Relaxed structures: Im-3m Na(100) on Cmcm NbB(010)

5 cells of Na(100) on 8 of NbB(010), with [012] along [101]; the film is strained by −0.4% and −4.3% in the plane and +4.0% along its normal. The learned potential PET-MAD placed the film on the substrate, for up to three pairs of terminations. DFT then relaxed up to 6 Å on each side of the interface, with the rest of the substrate held and the rest of the film rigid, and the same atoms of each slab alone.

The interface (B48Na30Nb48), relaxed in r2SCAN+rVV10:
126
Lattice="6.3284 6.5845 0 -6.3284 6.5845 0 0 0 38.4" pbc="T T F"
Nb -2.376 3.291 7.261
Nb 0.788 3.291 7.261
Nb -5.54 6.583 7.261
Nb -2.376 6.583 7.261
Nb 0.788 6.583 7.261
Nb 3.952 6.583 7.261
Nb -2.376 9.876 7.261
Nb 0.788 9.876 7.261
B -0.794 1.641 7.998
B -3.958 4.934 7.998
B -0.794 4.934 7.998
B 2.37 4.934 7.998
B -3.958 8.226 7.998
B -0.794 8.226 7.998
B 2.37 8.226 7.998
B -0.794 11.518 7.998
B 0.789 1.645 8.983
B -2.375 4.937 8.983
B 0.789 4.937 8.983
B 3.953 4.937 8.983
B -2.375 8.229 8.983
B 0.789 8.229 8.983
B 3.954 8.229 8.983
B 0.789 11.521 8.983
Nb -0.79 3.29 9.742
Nb 2.374 3.29 9.742
Nb -3.954 6.582 9.742
Nb -0.79 6.582 9.742
Nb 2.374 6.582 9.742
Nb 5.538 6.582 9.742
Nb -0.79 9.874 9.742
Nb 2.374 9.874 9.742
Nb 0.791 1.647 11.559
Nb -2.373 4.939 11.559
Nb 0.791 4.939 11.559
Nb 3.955 4.939 11.559
Nb -2.373 8.231 11.559
Nb 0.791 8.231 11.559
Nb 3.955 8.231 11.559
Nb 0.791 11.524 11.559
B -0.791 3.292 12.313
B 2.373 3.292 12.313
B -3.955 6.584 12.313
B -0.791 6.584 12.313
B 2.373 6.584 12.313
B 5.537 6.584 12.313
B -0.791 9.877 12.313
B 2.373 9.877 12.313
B -2.373 3.292 13.339
B 0.791 3.292 13.339
B -5.537 6.585 13.339
B -2.373 6.585 13.339
B 0.791 6.584 13.339
B 3.955 6.584 13.339
B -2.373 9.877 13.339
B 0.791 9.877 13.339
Nb -0.791 1.645 14.088
Nb -3.956 4.938 14.083
Nb -0.79 4.938 14.081
Nb 2.373 4.939 14.087
Nb -3.956 8.231 14.08
Nb -0.791 8.231 14.083
Nb 2.374 8.23 14.091
Nb -0.791 11.523 14.09
Nb -2.373 3.29 15.949
Nb 0.791 3.292 15.912
Nb -5.539 6.583 15.949
Nb -2.373 6.584 15.9
Nb 3.955 6.584 15.946
Nb -2.373 9.88 15.947
Nb 0.791 9.877 15.928
Nb 0.793 6.584 15.95
B -3.958 4.948 16.729
B -0.79 4.942 16.7
B -3.956 8.227 16.696
B -0.788 8.221 16.725
B 2.374 8.235 16.744
B -0.792 11.518 16.746
B -0.794 1.655 16.75
B 2.376 4.928 16.753
B -2.376 4.939 17.633
B -2.371 8.231 17.628
B 0.789 1.642 17.651
B 0.794 4.942 17.654
B 3.951 4.926 17.705
B 0.786 8.22 17.676
B 3.96 8.242 17.703
B 0.795 11.533 17.678
Nb 2.281 3.23 18.483
Nb -0.697 3.347 18.483
Nb -3.839 6.624 18.487
Nb -0.908 6.553 18.486
Nb 2.41 6.593 18.483
Nb 5.502 6.578 18.483
Nb -0.726 9.857 18.474
Nb 2.307 9.891 18.475
Na 3.926 4.888 20.914
Na 3.984 8.273 20.909
Na 0.749 8.249 20.999
Na 0.834 11.504 21.003
Na 0.83 1.668 21.18
Na 0.752 4.918 21.169
Na -2.418 4.933 21.278
Na -2.326 8.228 21.299
Na 5.504 6.157 23.589
Na 2.395 7.002 23.581
Na -1.438 2.828 24.268
Na 2.974 3.736 24.299
Na -0.667 6.191 24.523
Na -4.078 6.894 24.516
Na 0.741 9.839 24.532
Na 0.761 3.235 26.853
Na -3.037 4.552 26.853
Na 2.026 7.186 26.853
Na -1.771 8.502 26.853
Na -0.505 12.453 26.853
Na -1.771 1.916 29.008
Na 3.292 4.549 29.008
Na -0.505 5.866 29.008
Na -4.302 7.183 29.008
Na 0.761 9.817 29.008
Na 0.767 3.233 31.254
Na -3.03 4.55 31.254
Na 2.032 7.184 31.254
Na -1.765 8.501 31.254
Na -0.499 12.451 31.254

The strained slab of Im-3m Na(100) alone (Na30), relaxed in r2SCAN+rVV10:
30
Lattice="6.3284 6.5845 0 -6.3284 6.5845 0 0 0 24" pbc="T T F"
Na -1.779 1.86 6.521
Na 3.284 4.493 6.521
Na -0.513 5.81 6.521
Na -4.31 7.127 6.521
Na 0.752 9.761 6.521
Na 0.747 3.178 8.767
Na -3.05 4.495 8.767
Na 2.013 7.129 8.767
Na -1.784 8.446 8.767
Na -0.519 12.396 8.767
Na -1.786 1.862 10.925
Na 3.277 4.496 10.925
Na -0.52 5.812 10.925
Na -4.317 7.129 10.925
Na 0.745 9.763 10.925
Na 0.745 3.18 13.078
Na -3.052 4.497 13.078
Na 2.011 7.131 13.078
Na -1.786 8.448 13.078
Na -0.521 12.399 13.078
Na -1.786 1.861 15.233
Na 3.276 4.495 15.233
Na -0.521 5.812 15.233
Na -4.318 7.128 15.233
Na 0.745 9.762 15.233
Na 0.751 3.178 17.479
Na -3.046 4.495 17.479
Na 2.017 7.129 17.479
Na -1.78 8.446 17.479
Na -0.514 12.396 17.479
